Relaxed structures from a DFT study of an O vacancy holding one H in amorphous In-Ga-Zn oxide (In:Ga:Zn = 2:1:1)

They can include metastable forms and reference structures, such as a clean host or a free molecule. Learned potentials proposed many of the starting structures, and made any amorphous part.

A periodic cell (Ga18HIn36O98Zn18, charge -1), relaxed in HSE06:
171
Lattice="13.1901 0 0 0 13.1901 0 0 0 13.1901" pbc="T T T"
O 2.041 1.297 0.112
O 4.246 6.506 0.228
O 11.175 1.864 0.317
O 6.475 4.208 0.344
O 1.196 10.308 0.319
O 2.853 4.251 0.355
Ga 9.357 4.916 0.462
In 9.482 9.726 0.546
O 11.174 5.031 0.623
In 5.69 11.444 0.733
Zn 4.668 4.595 0.85
O 4.785 2.157 0.87
O 8.748 3.232 1.032
Zn 7.071 7.321 0.952
O 11.577 9.09 1.011
Ga 2.028 2.873 1.144
O 4.142 10.088 1.057
O 0.222 3.341 1.162
O 1.947 7.095 1.463
In 3.812 8.111 1.563
In 0.543 11.87 1.666
Zn 12.456 1.738 1.764
Zn 9.826 1.872 1.848
O 8.304 5.872 1.775
O 8.42 8.597 1.904
O 7.111 1.171 2.034
O 4.468 12.806 2.051
O 7.171 11.373 2.23
Ga 5.273 1.238 2.365
In 7.356 4.029 2.428
In 11.928 4.708 2.528
O 5.783 7.901 2.462
O 9.757 0.102 2.669
O 13.146 0.395 2.905
O 2.534 2.526 2.874
O 5.424 4.676 2.89
Ga 11.905 9.198 2.865
Zn 6.914 9.547 2.892
O 12.211 11.008 2.883
Ga 7.973 12.902 2.87
O 11.187 2.821 2.985
O 1.97 11.309 2.989
In 9.063 7.069 3.366
Ga 3.562 12.053 3.443
In 1.624 6.779 3.48
O 3.104 8.303 3.547
O 0.452 5.046 3.6
O 10.772 5.981 3.72
O 13.082 8.05 3.662
Zn 1.392 1.366 3.939
In 11.386 12.683 3.937
O 5.159 1.955 4.009
In 5.227 6.525 3.976
O 10.415 8.684 3.978
O 8.267 3.132 4.081
In 3.832 3.607 4.127
O 3.325 5.608 4.316
O 4.685 10.844 4.278
O 2.679 -0.001 4.694
Zn 10.163 2.829 4.669
O 7.383 6.722 4.732
O 7.369 9.866 4.736
O 7.542 13.046 4.67
Zn 1.23 11.614 4.773
Ga 3.709 9.361 4.896
Zn 9.289 9.817 5.102
In 6.837 2.089 5.2
In 11.83 7.256 5.175
O 10.272 11.418 5.31
O 10.659 0.991 5.39
O 0.629 2.255 5.457
In 0.25 4.246 5.508
O 4.763 7.907 5.568
O 12.874 12.328 5.612
O 2.302 10.249 5.702
In 6.229 11.543 5.654
O 11.44 3.756 5.875
O 5.945 3.935 6.027
O 3.339 2.832 6.083
O 0.267 6.202 6.18
In 6.862 8.436 6.212
Zn 12.397 1.253 6.303
Zn 7.337 5.333 6.326
In 9.128 13.012 6.261
O 5.276 0.07 6.439
In 3.354 0.791 6.522
O 10.488 6.544 6.623
O 12.244 8.844 6.666
In 11.845 10.895 6.765
O 7.831 1.449 6.87
O 8.783 9.126 6.94
O 5.535 9.984 6.949
O 8.778 4.229 6.957
Ga 10.523 4.78 7.062
Ga 4.558 3.642 7.237
O 7.635 11.913 7.331
O 6.489 6.794 7.452
In 4.251 7.137 7.483
Zn 0.517 7.633 7.471
In 2.067 10.512 7.674
Zn 9.959 7.85 7.84
O 2.37 8.23 7.764
O 10.38 11.992 7.948
O 2.422 12.725 7.928
O 3.881 5.189 7.969
O 12.757 1.241 8.184
In 6.299 0.31 8.265
O 4.929 2.186 8.354
In 8.302 2.757 8.397
O 0.099 10.959 8.378
In 8.69 10.517 8.577
O 11.191 4.415 8.76
Zn 0.577 12.975 8.799
O 9.995 1.652 8.873
In 5.263 10.104 8.991
O 10.514 9.259 9.237
Zn 6.922 7.145 9.343
O 4.663 8.129 9.297
H 7.336 1.22 9.426
O 8.933 6.999 9.441
O 5.252 12.107 9.428
Ga 10.035 13.106 9.39
In 11.882 2.538 9.492
O 0.378 7.889 9.542
O 3.027 10.389 9.476
O 7.186 9.356 9.585
Zn 12.471 9.623 9.607
O 8.021 4.221 9.725
Zn 3.894 4.985 9.985
In 2.558 8.305 9.974
O 8.731 12.013 10.091
In 3.261 12.456 10.081
Ga 4.532 2.701 10.197
In 9.826 5.122 10.26
O 5.743 6.097 10.594
Ga 9.986 8.068 10.583
O 1.208 12.815 10.611
O 3.662 1.193 10.797
O 11.062 0.279 10.908
O 3.029 6.444 10.93
O 11.186 6.705 10.864
Ga 12.988 6.753 10.95
O 13.179 2.264 11.213
O 10.711 3.32 11.212
O 6.081 2.67 11.288
In 6.867 4.6 11.443
Zn 7.291 9.159 11.516
O 12.215 10.059 11.515
O 0.434 5.183 11.643
Ga 4.729 7.263 11.768
O 3.441 8.837 11.844
Ga 0.841 0.813 11.948
Ga 10.261 1.677 11.971
O 9.159 8.721 12.001
In 8.027 12.361 12.009
O 8.722 5.433 12.057
In 11.596 11.9 12.145
O 8.555 1.159 12.189
O 3.562 11.905 12.201
O 0.606 7.727 12.278
In 12.4 3.746 12.542
O 6.288 7.933 12.535
O 7.214 10.636 12.735
In 4.016 0.71 12.764
Ga 2.945 10.312 12.829
O 6.105 13.18 12.784
In 2.048 6.059 12.852
Ga 13.013 9.177 12.97
In 6.87 2.041 13.144
O 9.815 11.629 13.087
O 13.037 12.896 13.18

A periodic cell (Ga18In36O99Zn18), relaxed in r2SCAN:
171
Lattice="13.1901 0 0 0 13.1901 0 0 0 13.1901" pbc="T T T"
O 13.013 12.903 0.027
O 2.049 1.285 0.097
O 6.515 4.063 0.09
In 7.049 2.049 0.191
O 4.35 6.436 0.25
O 11.108 1.814 0.347
O 1.249 10.315 0.328
O 2.882 4.213 0.395
Ga 9.324 4.874 0.533
In 9.616 9.664 0.581
In 5.658 11.477 0.628
O 11.147 4.968 0.694
Zn 4.754 4.466 0.775
O 4.844 2.223 0.972
Zn 7.129 7.266 1.002
O 11.664 9.012 1.017
Ga 2.002 2.849 1.143
O 4.164 10.088 1.145
O 8.717 3.205 1.237
O 0.197 3.291 1.183
O 1.976 7.082 1.444
In 3.87 8.078 1.569
Zn 12.454 1.643 1.729
In 0.602 11.852 1.68
Zn 9.856 1.798 1.934
O 8.263 5.805 1.855
O 8.494 8.554 1.911
O 4.504 12.819 2.038
O 7.169 1.103 2.136
O 7.23 11.302 2.075
Ga 5.323 1.222 2.432
O 5.84 7.892 2.482
In 11.975 4.603 2.578
O 9.805 13.184 2.666
O 2.531 2.424 2.837
In 7.478 3.992 2.782
O 5.514 4.635 2.825
Zn 6.932 9.536 2.843
O 12.239 10.961 2.846
O 0.008 0.367 2.915
Ga 11.972 9.147 2.888
Ga 8.021 12.78 2.856
O 2.013 11.321 3.038
O 11.213 2.721 3.054
In 9.108 7.04 3.399
Ga 3.612 12.066 3.449
In 1.668 6.741 3.474
O 3.1 8.313 3.525
O 0.52 4.971 3.644
O 10.786 5.882 3.735
O 13.134 8 3.704
In 11.463 12.632 3.939
Zn 1.434 1.316 3.987
O 5.212 1.983 4.049
In 3.827 3.605 3.959
In 5.311 6.499 3.962
O 10.483 8.622 3.988
O 3.405 5.617 4.248
O 4.739 10.824 4.238
O 8.297 2.959 4.339
O 7.417 6.598 4.75
O 7.417 9.801 4.698
O 7.582 12.932 4.659
O 2.785 0.008 4.758
Zn 10.226 2.759 4.776
Zn 1.33 11.653 4.841
Ga 3.737 9.351 4.862
Zn 9.335 9.749 5.096
In 11.872 7.134 5.172
O 10.364 11.321 5.298
O 10.728 0.912 5.4
In 6.774 1.875 5.419
O 0.651 2.135 5.522
O 4.817 7.907 5.527
In 0.355 4.155 5.574
In 6.229 11.487 5.619
O 12.935 12.289 5.644
O 2.36 10.239 5.707
O 3.209 2.988 5.869
O 11.51 3.693 5.956
O 0.325 6.145 6.215
In 6.925 8.404 6.218
In 9.208 12.899 6.21
O 6.024 3.788 6.272
Zn 12.431 1.149 6.36
Zn 7.366 5.27 6.421
O 5.418 0.166 6.453
In 3.414 0.894 6.613
O 10.475 6.479 6.59
O 12.147 8.733 6.769
In 11.91 10.834 6.787
O 8.873 9.053 6.93
O 7.97 1.253 7.025
O 8.818 4.179 7.028
O 5.532 9.952 6.962
Ga 4.365 3.742 7.102
Ga 10.563 4.739 7.115
O 7.714 11.699 7.211
In 4.244 7.22 7.439
O 6.507 6.774 7.467
Zn 0.526 7.58 7.501
In 2.148 10.499 7.695
Zn 10.249 7.915 7.778
O 2.348 8.245 7.76
O 3.865 5.263 7.992
O 10.431 11.969 7.951
O 2.479 12.695 7.962
O 4.173 2.24 8.174
O 12.691 1.13 8.257
In 6.595 13.157 8.289
O 0.154 10.928 8.395
In 8.225 2.761 8.472
In 8.786 10.452 8.578
O 11.294 4.484 8.816
Zn 0.642 12.941 8.824
O 9.985 1.742 8.986
In 5.3 10.037 9.038
Zn 7.13 7.205 9.282
O 4.598 8.127 9.278
O 10.589 9.319 9.276
Ga 10.081 13.159 9.324
O 9.098 7.016 9.409
O 6.686 1.638 9.492
In 11.914 2.576 9.496
O 0.379 7.868 9.537
O 5.317 12.031 9.465
O 7.263 9.296 9.563
O 3.023 10.372 9.561
Zn 12.553 9.648 9.662
Ga 4.957 2.199 9.841
O 8.074 4.297 9.775
O 8.514 12.251 9.828
Zn 4.223 5.28 9.903
In 2.549 8.293 10.037
In 3.319 12.409 10.141
In 9.892 5.163 10.324
O 5.912 6.388 10.611
Ga 10.056 8.101 10.604
O 1.269 12.799 10.649
O 5.067 3.778 10.699
O 3.853 1.131 10.807
O 11.008 0.218 10.925
O 3.116 6.442 10.967
O 11.234 6.749 11.014
Ga 13.036 6.751 10.973
O 13.159 2.24 11.248
O 10.735 3.351 11.251
In 6.877 4.723 11.376
Zn 7.306 9.144 11.528
O 12.229 10.046 11.561
O 0.467 5.182 11.683
In 7.941 12.468 11.841
Ga 10.278 1.68 11.94
Ga 4.812 7.353 11.857
O 3.529 8.848 11.894
Ga 0.823 0.785 11.963
O 9.168 8.778 11.989
O 8.527 1.272 12.1
O 8.756 5.486 12.135
O 0.765 7.779 12.2
In 11.551 11.88 12.21
O 6.889 10.815 12.312
O 3.678 11.916 12.306
In 12.394 3.768 12.568
O 6.31 8.072 12.715
O 6.142 0.19 12.798
In 4.046 0.789 12.829
In 2.132 6.023 12.85
Ga 3.008 10.31 12.89
Ga 13.096 9.155 12.972
O 9.683 11.579 12.995

A periodic cell (Ga18HIn36O98Zn18, charge +1), relaxed in r2SCAN:
171
Lattice="13.1901 0 0 0 13.1901 0 0 0 13.1901" pbc="T T T"
O 2.097 1.269 0.118
O 12.982 13.003 0.138
O 4.358 6.405 0.318
O 1.246 10.351 0.294
O 10.97 1.861 0.449
In 7.009 2.04 0.367
O 2.858 4.224 0.549
Ga 9.271 4.773 0.485
In 9.631 9.709 0.549
In 5.661 11.483 0.703
Zn 4.799 4.445 0.795
O 11.089 4.89 0.778
Zn 7.149 7.322 0.949
O 4.767 2.195 1.049
O 11.685 8.953 1.038
Ga 1.967 2.804 1.181
O 4.178 10.064 1.173
O 0.141 3.203 1.262
O 1.902 7.263 1.349
O 8.587 3.227 1.39
Zn 12.409 1.477 1.64
In 3.903 8.052 1.632
O 8.284 5.858 1.682
In 0.567 11.82 1.718
O 8.501 8.626 1.892
Zn 9.794 1.859 2.12
O 4.442 12.773 2.075
O 7.196 11.308 2.19
O 7.018 1.051 2.283
Ga 5.166 1.208 2.538
O 5.895 7.899 2.503
In 11.985 4.499 2.673
O 9.739 0.031 2.804
O 5.626 4.55 2.789
O 12.144 10.981 2.827
O 2.409 2.42 2.911
Ga 11.957 9.17 2.902
Zn 6.925 9.55 2.92
O 13.145 0.345 2.972
O 1.964 11.152 3.018
Ga 7.964 12.786 2.967
In 7.647 4.2 3.087
In 9.227 7.067 3.162
O 11.119 2.724 3.268
In 1.63 6.825 3.346
Ga 3.583 11.88 3.408
O 3.042 8.409 3.531
O 3.483 5.785 3.659
In 3.761 3.741 3.765
O 0.512 5.055 3.759
O 10.79 5.855 3.762
O 13.114 8.04 3.779
In 5.466 6.428 3.909
Zn 1.436 1.148 4.004
O 10.465 8.625 4.003
In 11.42 12.628 4.046
O 4.939 1.992 4.164
O 4.78 10.736 4.244
O 8.176 2.782 4.449
O 7.66 6.112 4.415
O 2.752 12.991 4.708
O 7.346 9.682 4.81
Zn 1.283 11.417 4.821
O 7.501 12.883 4.779
Ga 3.793 9.286 4.905
Zn 10.163 2.751 5.017
Zn 9.266 9.715 5.128
In 11.798 7.151 5.173
In 6.597 1.704 5.397
O 10.244 11.318 5.354
O 4.854 7.745 5.548
O 10.73 0.886 5.583
In 0.761 4.001 5.582
O 12.908 12.077 5.615
O 2.843 3.969 5.663
In 6.126 11.48 5.737
O 1.135 1.791 5.816
O 2.423 10.154 5.779
O 12.024 3.38 6.093
O 5.7 3.695 6.337
Zn 8.471 5.718 6.26
In 9.126 12.887 6.324
Zn 12.486 1.341 6.446
O 5.236 0.142 6.471
In 6.844 8.46 6.451
In 3.079 0.656 6.603
O 9.471 4.021 6.577
O 12.99 5.866 6.551
O 10.321 6.43 6.604
H 6.22 4.429 6.704
O 11.998 8.662 6.813
In 11.795 10.795 6.83
Ga 11.266 4.8 7.05
O 8.841 9.109 7.014
O 5.374 9.89 6.998
O 7.831 1.295 7.081
Ga 3.953 3.787 7.088
O 7 6.586 7.301
In 3.915 7.215 7.346
O 7.544 11.779 7.382
Zn 0.279 7.43 7.627
In 2 10.361 7.742
Zn 10.208 7.937 7.821
O 2.092 8.135 7.757
O 3.661 2.207 7.947
O 3.74 5.314 8.034
O 10.338 11.932 8.017
In 8.646 2.87 8.075
O 2.374 12.503 8.064
O 12.729 1.068 8.335
In 6.358 0.096 8.436
O 0.029 10.841 8.442
In 8.687 10.48 8.679
O 11.436 4.433 8.862
Zn 0.555 12.806 8.909
O 10.058 1.69 8.963
In 5.171 9.908 9.108
Zn 7.16 7.048 9.238
O 4.49 7.974 9.165
O 9.135 6.947 9.429
O 10.513 9.302 9.364
Ga 10.055 13.129 9.403
Ga 4.802 1.939 9.494
O 8.162 4.231 9.458
In 11.998 2.497 9.591
O 0.249 7.782 9.584
O 7.178 9.193 9.554
O 2.884 10.219 9.611
O 5.22 11.867 9.561
Zn 12.468 9.593 9.743
Zn 4.254 5.24 9.894
O 8.521 12.232 9.976
O 5.207 3.598 10.094
In 2.447 8.189 10.153
In 3.228 12.278 10.209
In 9.943 5.091 10.274
O 5.935 6.261 10.587
O 3.721 1.097 10.736
Ga 10.017 8.043 10.662
O 1.161 12.681 10.756
O 11.009 0.261 10.981
O 3.156 6.35 11.029
In 6.894 4.453 11.1
O 11.178 6.688 11.139
Ga 12.974 6.708 11.062
O 0.024 2.251 11.347
O 10.769 3.294 11.25
Zn 7.268 9.174 11.519
O 12.198 10.025 11.63
O 0.443 5.183 11.821
Ga 4.83 7.245 11.884
O 3.579 8.802 11.898
Ga 0.866 0.777 12.009
Ga 10.213 1.684 12.01
O 8.722 5.165 12.006
O 9.11 8.707 12.038
In 7.991 12.468 11.985
O 8.447 1.328 12.121
O 0.825 7.824 12.113
In 11.639 11.908 12.21
O 3.677 11.891 12.334
O 7.047 10.767 12.53
In 12.357 3.75 12.65
O 6.29 8.047 12.665
In 4.083 0.807 12.765
O 6.136 0.169 12.853
In 2.146 6.001 12.91
Ga 3.032 10.263 12.91
O 6.332 3.888 12.958
Ga 13.131 9.129 13.006
O 9.779 11.633 13.041

A periodic cell (Ga18HIn36O98Zn18, charge +1), relaxed in HSE06:
171
Lattice="13.1901 0 0 0 13.1901 0 0 0 13.1901" pbc="T T T"
O 2.103 1.285 0.1
O 13.005 12.953 0.119
In 7.008 2.029 0.347
O 4.357 6.415 0.308
O 1.259 10.339 0.322
O 10.983 1.822 0.474
O 2.862 4.226 0.528
Ga 9.271 4.767 0.48
In 9.683 9.647 0.547
In 5.652 11.497 0.711
Zn 4.801 4.442 0.771
O 11.089 4.874 0.772
O 4.768 2.184 1.034
Zn 7.143 7.322 0.955
O 11.7 8.944 1.057
O 4.193 10.052 1.145
Ga 1.977 2.809 1.171
O 0.155 3.233 1.263
O 8.569 3.232 1.38
O 1.932 7.228 1.36
In 3.9 8.058 1.621
O 8.296 5.854 1.684
In 0.563 11.829 1.724
Zn 12.375 1.579 1.772
O 8.517 8.613 1.891
Zn 9.764 1.855 2.115
O 4.458 12.775 2.1
O 7.18 11.312 2.191
O 7.034 1.046 2.263
Ga 5.186 1.213 2.52
O 5.887 7.899 2.501
In 11.982 4.535 2.665
O 9.738 0.028 2.828
O 5.616 4.57 2.784
O 12.159 10.97 2.836
O 2.413 2.439 2.905
Ga 11.968 9.162 2.921
Zn 6.944 9.547 2.914
O 13.138 0.34 2.987
O 1.974 11.197 3.017
Ga 7.964 12.779 2.965
In 7.626 4.212 3.066
O 11.134 2.74 3.232
In 9.224 7.062 3.166
In 1.641 6.819 3.346
Ga 3.587 11.912 3.436
O 3.05 8.401 3.522
O 3.484 5.778 3.714
In 3.765 3.739 3.776
O 0.5 5.069 3.763
O 10.796 5.874 3.754
O 13.119 8.024 3.791
In 5.453 6.442 3.904
Zn 1.44 1.161 4.008
O 10.466 8.617 4.003
O 4.975 2.012 4.138
In 11.421 12.606 4.057
O 4.767 10.756 4.272
O 8.178 2.806 4.42
O 7.651 6.117 4.399
O 2.751 13.011 4.731
O 7.353 9.678 4.806
Zn 1.287 11.407 4.822
O 7.502 12.885 4.777
Ga 3.784 9.294 4.892
Zn 10.167 2.747 5.003
Zn 9.274 9.715 5.135
In 11.801 7.146 5.181
In 6.616 1.713 5.379
O 10.239 11.323 5.37
O 10.73 0.883 5.577
In 0.749 4.01 5.574
O 4.84 7.761 5.552
O 12.895 12.033 5.608
O 2.824 3.951 5.659
In 6.138 11.49 5.739
O 1.111 1.814 5.808
O 2.424 10.147 5.791
O 12.008 3.403 6.069
O 5.682 3.692 6.33
Zn 8.465 5.713 6.252
In 9.13 12.893 6.327
In 6.844 8.471 6.44
O 5.241 0.147 6.45
Zn 12.474 1.375 6.457
In 3.087 0.654 6.616
O 9.458 4.016 6.591
O 12.982 5.866 6.562
O 10.321 6.424 6.598
H 6.2 4.419 6.698
O 11.989 8.663 6.812
In 11.789 10.792 6.843
O 8.83 9.121 7.022
O 5.417 9.906 6.996
O 7.846 1.315 7.05
Ga 3.937 3.79 7.078
Ga 11.251 4.796 7.054
O 7.006 6.611 7.283
In 3.901 7.224 7.335
O 7.553 11.809 7.392
Zn 0.276 7.436 7.64
In 1.99 10.367 7.745
Zn 10.193 7.936 7.814
O 2.091 8.139 7.754
O 3.656 2.21 7.937
O 3.739 5.325 8.008
O 10.335 11.931 8.022
O 2.371 12.502 8.047
In 8.666 2.853 8.084
O 12.724 1.087 8.343
In 6.333 0.113 8.404
O 0.025 10.838 8.441
In 8.68 10.483 8.679
O 11.407 4.399 8.861
Zn 0.564 12.823 8.903
O 10.048 1.664 8.992
O 4.492 7.993 9.135
In 5.182 9.917 9.088
Zn 7.15 7.067 9.226
O 9.124 6.925 9.431
O 10.51 9.286 9.367
Ga 10.056 13.104 9.427
Ga 4.809 1.951 9.484
O 8.173 4.184 9.481
O 5.201 11.87 9.516
In 11.983 2.484 9.611
O 0.276 7.792 9.609
O 7.175 9.204 9.558
O 2.886 10.223 9.594
Zn 12.462 9.599 9.76
Zn 4.241 5.248 9.876
O 8.562 12.177 10.02
O 5.203 3.609 10.078
In 2.467 8.197 10.132
In 3.238 12.281 10.204
In 9.935 5.072 10.282
O 5.923 6.262 10.57
Ga 10.008 8.021 10.649
O 3.755 1.091 10.727
O 1.198 12.715 10.735
O 11.008 0.239 11.005
O 3.148 6.363 11.02
In 6.884 4.466 11.085
O 11.182 6.673 11.102
Ga 12.978 6.71 11.076
O 10.769 3.281 11.275
O 0.007 2.236 11.356
Zn 7.279 9.184 11.535
O 12.203 10.044 11.652
O 0.443 5.18 11.825
Ga 4.826 7.25 11.877
O 3.569 8.805 11.883
Ga 0.857 0.763 12.019
Ga 10.23 1.669 12.037
O 8.717 5.154 12.005
O 9.125 8.7 12.032
In 7.996 12.443 12.006
O 8.472 1.282 12.164
O 0.799 7.806 12.156
O 3.664 11.899 12.329
In 11.607 11.904 12.254
O 6.987 10.785 12.503
O 6.306 8.016 12.642
In 4.082 0.811 12.748
In 12.371 3.743 12.652
O 6.128 0.171 12.857
O 6.323 3.857 12.921
In 2.149 6 12.902
Ga 3.033 10.268 12.902
Ga 13.139 9.142 13.014
O 9.764 11.579 13.074

A periodic cell (Ga18HIn36O98Zn18, charge +1), relaxed in r2SCAN:
171
Lattice="13.1901 0 0 0 13.1901 0 0 0 13.1901" pbc="T T T"
O 6.469 4.094 0.031
O 1.949 1.373 0.119
O 13.003 12.954 0.067
In 7.04 2.104 0.152
O 4.34 6.465 0.24
O 1.222 10.346 0.323
O 11.072 1.878 0.374
O 2.882 4.235 0.41
Ga 9.27 4.891 0.537
In 9.751 9.529 0.619
O 11.088 4.997 0.717
In 5.625 11.461 0.663
Zn 4.751 4.532 0.787
O 4.892 2.197 0.905
Zn 7.102 7.307 1
O 11.751 8.907 1.06
O 4.124 10.108 1.148
Ga 1.932 2.932 1.178
O 0.137 3.347 1.214
O 8.641 3.224 1.255
O 1.947 7.115 1.428
In 3.854 8.097 1.551
Zn 12.413 1.663 1.746
In 0.577 11.876 1.706
O 8.232 5.833 1.857
O 8.496 8.555 1.927
O 7.12 0.964 1.969
Zn 9.807 1.836 1.965
O 4.46 12.835 1.997
O 7.188 11.304 2.093
Ga 5.321 1.22 2.397
O 5.829 7.935 2.474
In 11.943 4.627 2.597
O 9.767 0.03 2.692
O 2.52 2.441 2.828
In 7.45 4.063 2.833
O 5.484 4.696 2.796
O 12.199 10.979 2.837
O 13.166 0.394 2.934
Ga 12.002 9.164 2.929
Zn 6.93 9.551 2.877
Ga 8 12.768 2.882
O 1.996 11.335 3.048
O 11.177 2.744 3.072
In 9.096 7.058 3.415
Ga 3.595 12.091 3.45
In 1.663 6.761 3.464
O 3.118 8.326 3.519
O 0.508 4.992 3.649
O 10.772 5.909 3.758
O 13.164 8.036 3.759
In 3.817 3.646 3.923
Zn 1.408 1.345 3.988
O 5.244 2.053 3.969
In 5.268 6.565 3.963
O 10.485 8.648 3.997
In 11.423 12.656 3.952
O 3.385 5.652 4.24
O 8.265 2.937 4.319
O 4.725 10.879 4.272
O 2.765 0.041 4.747
O 7.384 6.618 4.739
O 7.394 9.856 4.73
O 7.538 12.965 4.681
Zn 10.204 2.774 4.796
Ga 3.717 9.39 4.859
Zn 1.315 11.68 4.856
Zn 9.318 9.771 5.093
In 11.876 7.16 5.185
O 10.319 11.358 5.306
O 10.691 0.935 5.435
In 6.715 1.896 5.423
O 4.799 7.958 5.547
O 0.659 2.128 5.563
In 0.374 4.156 5.575
O 12.907 12.307 5.642
O 2.337 10.261 5.715
In 6.188 11.556 5.708
O 3.191 3.04 5.819
O 11.515 3.722 5.948
O 0.289 6.134 6.244
In 6.897 8.455 6.234
O 6.003 3.81 6.294
In 9.163 12.921 6.252
Zn 12.41 1.151 6.371
Zn 7.321 5.319 6.409
O 5.369 0.259 6.473
In 3.331 0.94 6.612
O 10.458 6.551 6.592
O 12.144 8.761 6.779
In 11.885 10.854 6.784
O 7.945 1.335 7.022
O 8.842 4.283 6.961
O 8.84 9.122 6.951
O 5.522 9.995 7.01
Ga 4.317 3.784 7.086
Ga 10.601 4.816 7.084
O 7.621 11.862 7.359
O 6.488 6.816 7.473
In 4.236 7.259 7.466
Zn 0.527 7.57 7.504
In 2.116 10.5 7.707
Zn 10.249 7.989 7.769
O 2.336 8.264 7.779
O 10.409 11.98 7.941
O 3.834 5.302 7.983
O 2.443 12.706 7.977
O 4.011 2.299 8.162
O 12.644 1.119 8.277
In 8.374 2.826 8.339
In 6.463 0.197 8.416
O 0.119 10.937 8.407
In 8.731 10.501 8.602
O 11.248 4.484 8.806
Zn 0.604 12.933 8.831
O 9.986 1.709 9.03
In 5.276 10.082 9.084
Zn 7.088 7.27 9.294
O 4.588 8.165 9.315
O 10.558 9.315 9.282
O 9.046 6.992 9.439
Ga 10.136 13.128 9.357
In 11.909 2.599 9.501
O 0.355 7.839 9.52
O 7.239 9.323 9.604
Zn 12.529 9.607 9.633
O 2.963 10.386 9.588
O 5.291 12.049 9.595
Ga 4.993 2.071 9.716
O 8.118 4.107 9.833
Zn 4.208 5.22 9.895
O 8.665 12.16 9.985
In 2.521 8.293 10.056
In 3.245 12.421 10.153
In 9.874 5.166 10.332
O 5.184 3.689 10.501
O 5.887 6.375 10.592
Ga 10.017 8.096 10.602
O 1.191 12.811 10.686
O 3.832 1.144 10.808
O 11.016 0.197 10.993
O 3.13 6.422 10.957
Ga 13.014 6.744 10.962
O 11.21 6.756 11.032
O 13.118 2.29 11.255
O 10.699 3.354 11.257
In 6.865 4.727 11.326
Zn 7.291 9.212 11.564
O 12.254 9.959 11.561
O 0.437 5.186 11.703
H 5.885 13.093 11.656
Ga 4.799 7.362 11.829
O 3.507 8.859 11.907
Ga 0.759 0.838 11.972
Ga 10.273 1.685 11.961
O 9.164 8.837 11.986
In 8.332 12.299 12.027
O 8.722 5.491 12.123
O 0.816 7.773 12.146
O 8.525 1.185 12.169
In 11.71 11.825 12.165
O 3.642 11.957 12.337
O 6.924 10.911 12.364
O 6.018 0.209 12.574
In 12.334 3.806 12.592
O 6.283 8.11 12.7
In 2.124 6.036 12.838
In 3.886 0.852 12.853
Ga 2.979 10.332 12.885
Ga 13.146 9.102 12.992
O 9.921 11.487 13.152
